Relaxed surfaces of CuGeAsTe (R3m)

Miller indices refer to the conventional cell with roughly a = 4.2 Å, c = 20.4 Å. A slab's termination, or an adsorbate's site, needn't be the most stable one. Unless it was free, the lattice is the bulk crystal's, which may come from another functional.

A (11-20) slab with Te4 beyond the crystal's formula (12 As, 12 Cu, 12 Ge and 16 Te atoms), relaxed in r2SCAN+rVV10:
52
Lattice="8.1791 0 0 0.0125 11.5714 0 0 0 28.5843" pbc="T T F"
Te 7.39 4.858 7.886
Te 4.708 10.602 8.029
Te 4.145 6.993 8.738
Te 0.337 1.123 8.83
Ge 2.46 9.1 8.94
Cu 1.029 3.527 9.032
As 4.29 1.291 9.347
As 7.799 7.077 9.261
Cu 5.948 8.64 9.331
Ge 6.525 2.696 9.458
Cu 4.301 5.754 10.958
Cu 0.459 0.014 11.097
Te 2.229 4.287 11.066
Ge 0.06 5.774 11.34
Te 6.673 10.016 11.305
As 2.394 10.212 11.284
As 6.181 4.284 11.4
Ge 4.503 11.542 11.426
Te 4.427 7.097 13.118
Cu 2.322 2.896 13.186
Ge 2.337 8.645 13.2
Te 0.345 1.325 13.263
As 4.268 1.536 13.328
As 0.16 7.27 13.347
Ge 6.415 2.841 13.39
Cu 6.419 8.617 13.366
Cu 4.354 5.719 15.194
As 2.216 10.176 15.197
Ge 4.333 11.523 15.242
As 6.297 4.412 15.308
Ge 0.326 5.742 15.332
Te 2.389 4.158 15.373
Te 6.46 10.035 15.418
Cu 0.289 11.567 15.406
Ge 2.434 8.65 17.128
As 4.105 1.388 17.224
Ge 6.18 2.863 17.284
Te 4.585 7.111 17.263
As 0.34 7.311 17.255
Cu 6.58 8.653 17.542
Te 0.174 1.368 17.55
Cu 2.225 2.865 17.56
Ge 4.455 11.35 19.145
Cu 3.873 5.729 19.237
As 2.217 9.961 19.22
As 5.715 4.157 19.358
Cu 7.135 0.606 19.575
Ge 0.399 6.213 19.602
Te 2.056 4.083 19.788
Te 6.442 9.777 19.8
Te 2.629 7.703 20.54
Te 5.307 1.931 20.723

A (11-20) slab (7 As, 7 Cu, 7 Ge and 7 Te atoms), relaxed in r2SCAN+rVV10:
28
Lattice="7.0815 0 0 -2.3653 6.6824 0 0 0 26.538" pbc="T T F"
Te 4.687 4.281 6.579
As 2.512 0.807 7.259
Cu -1.885 6.469 7.646
Ge 2.98 3.075 8.076
Cu 5.532 3.453 8.891
Te 5.953 0.931 9.14
As 0.94 4.123 9.217
Ge 1.153 6.647 9.28
Cu 7.059 0.02 11.185
Te 4.63 4.192 11.173
As 2.184 0.795 11.272
Ge 2.142 3.347 11.282
Ge 3.455 0.053 13.269
Te 5.941 0.837 13.269
Cu 5.74 3.339 13.269
As 0.858 4.194 13.269
As 2.184 0.795 15.266
Ge 2.142 3.347 15.256
Cu 7.059 0.02 15.353
Te 4.63 4.192 15.365
As 0.94 4.123 17.321
Ge 1.153 6.647 17.258
Te 5.953 0.931 17.398
Cu 5.532 3.453 17.647
Ge 2.98 3.075 18.462
Cu -1.885 6.469 18.892
As 2.512 0.807 19.278
Te 4.687 4.281 19.959

A (11-20) slab with Cu2Te4 beyond the crystal's formula (10 As, 12 Cu, 10 Ge and 14 Te atoms), relaxed in r2SCAN+rVV10:
46
Lattice="7.0887 0 0 -2.3629 13.3513 0 0 0 28.5843" pbc="T T F"
Te 3.858 3.303 7.93
Te 0.922 0.619 8.931
Cu 3.323 1.178 9.169
Ge 1.345 3.229 9.241
As 5.637 4.33 9.54
Te 3.866 8.576 9.694
Cu 5.139 6.506 10.345
Ge 0.29 9.974 11.041
Te 4.694 0.449 11.114
Cu 2.751 6.581 11.11
Cu 4.73 12.891 11.058
Te 0.315 7.292 11.164
As 4.863 10.466 11.313
Ge 4.738 3.062 11.433
As 2.461 4.115 11.369
Cu -1.077 6.38 13.06
Te 1.181 0.408 13.173
Ge 1.214 3.05 13.234
As 1.327 10.678 13.261
Cu 1.241 13.046 13.275
As 5.964 4.001 13.372
Te 3.644 7.147 13.426
Ge 3.687 9.766 13.375
As 2.42 4.001 15.213
Te 0.099 7.147 15.158
Ge 0.143 9.766 15.209
As 4.871 10.678 15.323
Cu -2.304 13.046 15.309
Te 4.726 0.408 15.411
Ge 4.758 3.05 15.35
Cu 2.467 6.38 15.525
Ge 1.194 3.062 17.151
As 6.006 4.115 17.216
As 1.319 10.466 17.271
Te 3.86 7.292 17.42
Te 1.149 0.449 17.47
Cu -0.793 6.581 17.475
Ge 3.834 9.974 17.544
Cu 1.186 12.891 17.526
Cu 1.595 6.506 18.24
Te 0.321 8.576 18.891
As 2.093 4.33 19.044
Ge 4.889 3.229 19.343
Cu 6.867 1.178 19.415
Te 4.467 0.619 19.653
Te 0.314 3.303 20.655

A (11-20) slab with As2Cu2Te4 beyond the crystal's formula (10 As, 10 Cu, 8 Ge and 12 Te atoms), relaxed in r2SCAN+rVV10:
40
Lattice="7.0887 0 0 -2.3629 13.3513 0 0 0 24.4916" pbc="T T F"
Te -0.303 9.955 7.423
As 4.437 11.062 7.379
Te 5.097 1.884 7.664
Cu 4.043 13.185 8.342
Te 3.323 7.193 8.808
Ge 1.439 3.407 9.001
Cu 3.942 0.001 9.067
Te 1.506 0.733 9.213
Ge 3.484 9.764 9.192
As 6 3.801 9.339
As 1.215 10.947 9.336
Cu 5.459 6.114 9.527
Cu -2.287 13.042 11.019
Cu 2.504 6.492 11.119
As 2.503 4.107 11.21
Te 0.001 7.165 11.152
Ge -0.01 9.81 11.219
As 4.68 10.668 11.216
Te 4.809 0.498 11.413
Ge 4.833 3.129 11.386
Te 1.265 0.498 13.079
Ge 1.288 3.129 13.106
As 6.047 4.107 13.281
Te 3.545 7.165 13.339
Ge 3.535 9.81 13.273
As 1.136 10.668 13.275
Cu -1.04 6.492 13.373
Cu 1.257 13.042 13.473
Cu 1.915 6.114 14.965
As 2.456 3.801 15.153
As 4.759 10.947 15.156
Te 5.05 0.733 15.278
Ge -0.06 9.764 15.299
Cu 0.398 0.001 15.425
Ge 4.983 3.407 15.49
Te -0.222 7.193 15.684
Cu 0.498 13.185 16.149
Te 1.553 1.884 16.827
Te 3.242 9.955 17.069
As 0.892 11.062 17.113

A (11-20) slab with Te2 beyond the crystal's formula (10 As, 10 Cu, 10 Ge and 12 Te atoms), relaxed in r2SCAN+rVV10:
42
Lattice="7.0887 0 0 -2.3629 13.3513 0 0 0 26.538" pbc="T T F"
Te 4.144 2.462 8.036
Te 3.328 7.545 8.753
Te 1.064 0.597 8.855
Ge 1.532 3.227 9.034
Cu 3.54 0.211 9.298
As 5.841 4.031 9.31
As 1.213 11.096 9.267
Cu 5.277 6.3 9.656
Ge 3.259 9.901 9.701
Cu 2.529 6.596 11.05
Te 0.04 7.304 11.062
Cu -2.156 13.295 11.13
As 2.503 4.188 11.247
Ge 0.082 9.939 11.169
Te 4.901 0.658 11.332
As 4.822 10.918 11.28
Ge 4.846 3.314 11.399
Te 1.306 0.72 13.269
Ge 1.335 3.349 13.269
As 6.093 4.326 13.269
Cu -1.043 6.696 13.269
Te 3.572 7.316 13.269
Ge 3.584 9.914 13.269
As 1.196 10.782 13.269
Cu 1.261 13.106 13.269
Ge 4.846 3.314 15.139
Te 4.901 0.658 15.205
As 2.503 4.188 15.291
As 4.822 10.918 15.258
Ge 0.082 9.939 15.369
Cu -2.156 13.295 15.408
Cu 2.529 6.596 15.488
Te 0.04 7.304 15.476
Ge 3.259 9.901 16.837
Cu 5.277 6.3 16.882
Cu 3.54 0.211 17.24
As 5.841 4.031 17.228
As 1.213 11.096 17.271
Ge 1.532 3.227 17.504
Te 1.064 0.597 17.683
Te 3.328 7.545 17.785
Te 4.144 2.462 18.502

A (11-20) slab with Cu2Ge2Te4 beyond the crystal's formula (8 As, 10 Cu, 10 Ge and 12 Te atoms), relaxed in r2SCAN+rVV10:
40
Lattice="7.0887 0 0 -2.3629 13.3513 0 0 0 26.538" pbc="T T F"
Te 4.046 3.091 7.819
Te 3.313 7.323 8.581
Te 1.035 0.594 8.964
Cu 3.446 1.061 9.16
Ge 1.507 3.198 9.167
As 5.839 4.198 9.347
Cu 5.31 6.449 9.735
Ge 2.969 9.178 10.325
Cu 2.635 6.633 11.031
Ge 0.422 9.856 11.117
As 4.923 10.651 11.133
Cu -2.295 13.047 11.147
Te 4.764 0.541 11.189
Te 0.099 7.241 11.171
As 2.548 4.169 11.317
Ge 4.863 3.176 11.36
Te 1.216 0.53 13.269
Ge 1.331 3.193 13.269
As 6.086 4.161 13.269
Cu -1.066 6.514 13.269
Te 3.654 7.362 13.269
Ge 3.843 10.026 13.269
As 1.381 10.712 13.269
Cu 1.232 13.068 13.269
Ge 4.863 3.176 15.178
As 2.548 4.169 15.221
Te 4.764 0.541 15.349
Te 0.099 7.241 15.367
Ge 0.422 9.856 15.421
As 4.923 10.651 15.405
Cu -2.295 13.047 15.391
Cu 2.635 6.633 15.507
Ge 2.969 9.178 16.212
Cu 5.31 6.449 16.803
As 5.839 4.198 17.191
Cu 3.446 1.061 17.378
Ge 1.507 3.198 17.371
Te 1.035 0.594 17.574
Te 3.313 7.323 17.957
Te 4.046 3.091 18.719

A (11-20) slab with As4Ge2Te2 beyond the crystal's formula (9 As, 5 Cu, 7 Ge and 7 Te atoms), relaxed in r2SCAN+rVV10:
28
Lattice="7.0815 0 0 -2.3653 6.6824 0 0 0 30.6306" pbc="T T F"
As 2.267 2.212 8.055
Te -0.12 1.14 8.742
As 0.726 3.519 9.446
Ge 3.983 1.312 9.685
Cu 4.8 6.425 10.925
Te 4.436 3.792 11.007
As 2.272 0.579 11.427
Ge 1.964 3.03 11.542
Te 6.055 0.541 13.126
Cu 5.667 3.063 13.142
As 0.75 4.032 13.425
Ge 1.176 6.554 13.385
As 2.155 0.614 15.315
Ge 2.123 3.165 15.316
Te 4.61 3.871 15.314
Cu 4.695 6.404 15.316
As 0.747 4.033 17.205
Ge 1.173 6.555 17.246
Te 6.052 0.542 17.504
Cu 5.664 3.064 17.487
Ge 1.959 3.032 19.089
As 2.268 0.582 19.203
Te 4.43 3.796 19.62
Cu 4.796 6.431 19.707
Ge 3.978 1.318 20.945
As 0.722 3.523 21.185
Te -0.125 1.146 21.891
As 2.262 2.217 22.576

A (11-20) slab with As2Ge2 beyond the crystal's formula (12 As, 10 Cu, 12 Ge and 10 Te atoms), relaxed in r2SCAN+rVV10:
44
Lattice="7.0887 0 0 -2.3629 13.3513 0 0 0 26.538" pbc="T T F"
As 5.065 10.921 7.647
Ge -0.356 9.163 8.212
Te 0.844 0.132 8.539
Te 3.521 7.532 8.885
Cu -1.15 7.011 9.288
As 1.218 10.896 9.279
Ge 3.61 10.083 9.409
As 6.075 4.552 9.469
Cu 0.695 13.177 9.576
Ge 0.822 2.935 9.728
Cu 0.15 0.238 11.011
Te 4.721 0.92 11.07
Cu 2.543 6.757 11.088
Ge 4.704 3.559 11.204
As 2.316 4.404 11.195
Te 0.152 7.553 11.303
As 4.801 11.147 11.342
Ge 0.104 10.195 11.366
Cu 3.652 0.25 13.269
Te 1.19 0.931 13.269
Ge 1.199 3.563 13.269
As 5.87 4.358 13.269
Cu -1.138 6.693 13.269
Te 3.591 7.531 13.269
Ge 3.626 10.167 13.269
As 1.33 11.246 13.269
Te 0.152 7.553 15.235
Ge 0.104 10.195 15.171
As 4.801 11.147 15.196
Ge 4.704 3.559 15.334
As 2.316 4.404 15.343
Cu 2.543 6.757 15.45
Cu 0.15 0.238 15.527
Te 4.721 0.92 15.468
Ge 0.822 2.935 16.81
Cu 0.695 13.177 16.962
As 6.075 4.552 17.069
Ge 3.61 10.083 17.129
Cu -1.15 7.011 17.25
As 1.218 10.896 17.259
Te 3.521 7.532 17.653
Te 0.844 0.132 17.999
Ge -0.356 9.163 18.326
As 5.065 10.921 18.89

A (11-20) slab with Cu2Te2 beyond the crystal's formula (6 As, 8 Cu, 6 Ge and 8 Te atoms), relaxed in r2SCAN+rVV10:
28
Lattice="7.0815 0 0 -2.3653 6.6824 0 0 0 28.5843" pbc="T T F"
Te 3.028 3.389 7.84
Te 6.149 0.944 8.639
Ge 3.484 0.564 8.915
Cu 4.378 5.165 9.035
As 1.247 4.412 9.428
Cu -0.804 3.282 9.585
Cu 0.18 0.202 10.855
As 2.423 1.005 11.205
Ge 2.429 3.505 11.405
Te 4.951 4.361 11.42
Te 6.167 0.998 13.046
Ge 3.694 0.212 13.198
As 1.222 4.352 13.403
Cu -0.95 3.477 13.498
Cu 0.232 0.136 15.086
As 2.404 1.011 15.181
Ge 2.511 3.554 15.386
Te 4.985 4.34 15.538
Ge 3.611 0.164 17.179
Te 6.133 1.02 17.164
As 1.241 4.346 17.38
Cu -1.002 3.544 17.73
Cu -1.986 6.623 19
As 2.43 1.071 19.156
Cu 5.56 1.824 19.549
Ge 2.301 3.906 19.67
Te 4.966 4.285 19.945
Te 4.211 0.047 20.745

A (11-20) slab with As4Ge6Te4 beyond the crystal's formula (12 As, 8 Cu, 14 Ge and 12 Te atoms), relaxed in r2SCAN+rVV10:
46
Lattice="7.0887 0 0 -2.3629 13.3513 0 0 0 28.5843" pbc="T T F"
Ge 3.926 1.558 8.617
Te 2.974 5.647 8.583
As 4.949 3.966 9.011
Te 1.274 1.669 9.057
Ge 0.961 4.253 9.743
As 1.761 11.176 9.815
Ge 3.33 9.381 10.105
Cu 2.643 7.065 10.928
Cu 0.207 0.227 10.995
Te 0.095 7.555 10.97
Te 4.77 0.689 11.096
As 4.935 11.118 11.18
Ge 0.177 10.14 11.328
Ge 4.568 3.405 11.363
As 2.427 4.605 11.714
Te 1.218 0.901 13.244
As 5.968 4.484 13.173
Cu -0.935 6.872 13.202
Te 3.723 7.641 13.198
Ge 3.783 10.276 13.241
Cu 3.594 0.085 13.284
As 1.358 11.101 13.312
Ge 1.189 3.52 13.488
Ge 4.733 3.52 15.096
Cu 0.05 0.085 15.3
Te 4.763 0.901 15.341
Ge 0.239 10.276 15.343
As 4.903 11.101 15.272
As 2.423 4.484 15.411
Cu 2.609 6.872 15.383
Te 0.179 7.641 15.387
As 5.972 4.605 16.871
Ge 1.024 3.405 17.221
Ge 3.722 10.14 17.257
As 1.391 11.118 17.404
Te 1.226 0.689 17.488
Cu 3.752 0.227 17.589
Te 3.64 7.555 17.614
Cu -0.901 7.065 17.656
Ge -0.214 9.381 18.479
Ge 4.505 4.253 18.841
As -1.784 11.176 18.769
Te 4.819 1.669 19.528
As 1.405 3.966 19.573
Ge 0.382 1.558 19.967
Te -0.57 5.647 20.001

A (11-20) slab with Cu6Ge4Te6 beyond the crystal's formula (6 As, 12 Cu, 10 Ge and 12 Te atoms), relaxed in r2SCAN+rVV10:
40
Lattice="7.0887 0 0 -2.3629 13.3513 0 0 0 26.538" pbc="T T F"
Te 2.396 11.606 7.663
Te 1.306 0.826 8.682
Te 3.559 7.825 8.991
Cu 3.811 12.985 9.194
Cu 1.269 13.311 9.156
Ge 2.839 10.227 9.854
Ge 0.736 2.741 10.367
Cu 2.459 6.542 10.919
Ge 5.261 3.584 11.029
As 2.635 4.199 11.149
Cu 4.841 7.288 11.055
Ge 0.45 10.288 11.059
Cu 0.287 0.269 11.181
Te 4.838 0.94 11.169
As 4.85 11.149 11.162
Te 0.203 7.623 11.272
Cu 3.789 0.028 13.269
Te 1.458 1 13.269
Ge 1.505 3.683 13.269
As 6.153 4.355 13.269
Cu -1.137 6.772 13.269
Te 3.492 7.655 13.269
Ge 3.731 10.437 13.269
As 1.316 11.057 13.269
Te 0.203 7.623 15.266
Cu 0.287 0.269 15.357
Te 4.838 0.94 15.369
As 2.635 4.199 15.388
As 4.85 11.149 15.376
Ge 5.261 3.584 15.509
Cu 4.841 7.288 15.483
Ge 0.45 10.288 15.479
Cu 2.459 6.542 15.619
Ge 0.736 2.741 16.171
Ge 2.839 10.227 16.684
Cu 3.811 12.985 17.344
Cu 1.269 13.311 17.382
Te 3.559 7.825 17.547
Te 1.306 0.826 17.856
Te 2.396 11.606 18.875

A (0001) slab with H added as an adsorbate (6 As, 6 Cu, 6 Ge, 1 H and 6 Te atoms), relaxed in r2SCAN with the first 12 atoms held:
25
Lattice="0 7.1226 0 -6.1684 3.5613 0 0 0 25.3236" pbc="T T F"
As 0 0 5.827
As -2.056 3.561 5.827
As -4.112 7.123 5.827
Ge -2.056 1.187 6.826
Ge -4.112 4.748 6.826
Ge 0 4.748 6.826
Te -2.056 1.187 9.452
Te -4.112 4.748 9.452
Te 0 4.748 9.452
Cu -4.112 2.374 10.239
Cu 0 2.374 10.239
Cu -2.056 5.936 10.239
As -4.041 2.419 12.608
As -0.078 2.42 12.604
As -2.059 5.851 12.608
Ge -0.006 0.005 13.446
Ge -4.12 7.125 13.446
Ge -2.049 3.557 13.992
Te -0.044 7.143 16.078
Te -4.152 7.15 16.078
Cu -2.095 1.356 16.515
Cu -0.165 4.698 16.515
Cu -4.055 4.715 16.567
Te -2.1 3.587 17.612
H -2.103 3.589 19.29

A (0001) slab with H added as an adsorbate (6 As, 6 Cu, 6 Ge, 1 H and 6 Te atoms), relaxed in r2SCAN with the first 12 atoms held:
25
Lattice="0 7.1226 0 -6.1684 3.5613 0 0 0 25.3236" pbc="T T F"
Cu -2.056 1.187 6.462
Cu -4.112 4.748 6.462
Cu 0 4.748 6.462
Te 0 0 6.606
Te -2.056 3.561 6.606
Te -4.112 7.123 6.606
Ge 0 0 9.279
Ge -2.056 3.561 9.279
Ge -4.112 7.123 9.279
As -4.112 2.374 10.239
As 0 2.374 10.239
As -2.056 5.936 10.239
Cu -0.002 2.369 12.581
Cu -2.055 5.936 12.581
Cu -4.118 9.498 12.581
Te -0.002 4.737 13.34
Te -4.105 4.753 13.341
Te -2.067 8.314 13.34
Ge -0.002 4.561 15.953
Ge -3.961 4.836 15.956
Ge -2.219 8.401 15.953
As -0.008 7.118 16.481
As -2.059 3.561 17.038
As -4.114 7.12 17.038
H -0.011 7.117 18.001

A (0001) slab (6 As, 6 Cu, 6 Ge and 6 Te atoms), relaxed in r2SCAN with the first 12 atoms held:
24
Lattice="0 7.1226 0 -6.1684 3.5613 0 0 0 25.3236" pbc="T T F"
As 0 0 5.827
As -2.056 3.561 5.827
As -4.112 7.123 5.827
Ge -2.056 1.187 6.826
Ge -4.112 4.748 6.826
Ge 0 4.748 6.826
Te -2.056 1.187 9.452
Te -4.112 4.748 9.452
Te 0 4.748 9.452
Cu -4.112 2.374 10.239
Cu 0 2.374 10.239
Cu -2.056 5.936 10.239
As -4.072 2.397 12.608
As -0.036 2.395 12.602
As -2.056 5.889 12.608
Ge -0.001 0.002 13.447
Ge -4.114 7.122 13.447
Ge -2.045 3.555 13.98
Te -4.144 7.145 16.077
Te -0.035 7.139 16.077
Cu -2.085 1.446 16.446
Cu -0.239 4.644 16.446
Cu -3.96 4.661 16.486
Te -2.093 3.582 17.687
